Relaxed structures: P4/nmm PbClF(001) on Fm-3m GeTe(100)

1 cell of PbClF(001) on 1 of GeTe(100), with [010] along [011]; the film is strained by +2.8% and +2.8% in the plane and −3.5% along its normal. The learned potential PET-MAD placed the film on the substrate, for up to three pairs of terminations. DFT then relaxed up to 6 Å on each side of the interface, with the rest of the substrate held and the rest of the film rigid, and the same atoms of each slab alone.

The interface (6 Cl, 6 F, 8 Ge, 6 Pb and 8 Te atoms), relaxed in r2SCAN+rVV10:
34
Lattice="4.2036 0 0 0 4.2036 0 0 0 56" pbc="T T F"
Te 0.001 4.084 6.786
Ge 2.103 2.269 6.958
Ge 4.2 0.091 9.62
Te 2.103 2.001 9.739
Te 0 0 12.762
Ge 2.102 2.102 12.762
Ge 0 0 15.735
Te 2.102 2.102 15.735
Te 0 0 18.707
Ge 2.102 2.102 18.707
Ge 0 0 21.679
Te 2.102 2.102 21.679
Te 4.199 4.146 24.67
Ge 2.099 2.206 24.79
Ge 4.199 0.103 27.472
Te 2.089 2.018 27.698
Cl 4.185 4.133 30.418
Pb 2.079 2.034 31.368
F 4.182 2.031 32.785
F 2.08 4.132 32.786
Pb 4.181 4.132 34.206
Cl 2.08 2.028 35.203
Cl 4.182 4.13 37.299
Pb 2.08 2.026 38.3
F 4.181 2.027 39.719
F 2.08 4.129 39.725
Pb 4.181 4.129 41.143
Cl 2.08 2.028 42.144
Cl 4.182 4.13 44.241
Pb 2.058 2 45.265
F 4.175 2.042 46.689
F 2.096 4.123 46.69
Pb 4.093 4.019 48.137
Cl 2.122 2.084 49.172

The strained slab of P4/nmm PbClF(001) alone (6 Cl, 6 F and 6 Pb atoms), relaxed in r2SCAN+rVV10:
18
Lattice="4.2036 0 0 0 4.2036 0 0 0 32" pbc="T T F"
Cl 0.022 4.171 6.592
Pb 1.976 1.893 7.621
F 4.191 1.997 9.049
F 2.065 4.127 9.053
Pb 4.151 4.079 10.47
Cl 2.076 2.01 11.479
Cl 4.178 4.112 13.575
Pb 2.076 2.008 14.577
F 4.178 2.009 15.995
F 2.076 4.111 16.002
Pb 4.178 4.111 17.419
Cl 2.076 2.01 18.421
Cl 4.178 4.112 20.517
Pb 2.054 1.982 21.541
F 4.171 2.024 22.965
F 2.092 4.105 22.966
Pb 4.089 4.001 24.414
Cl 2.118 2.066 25.449
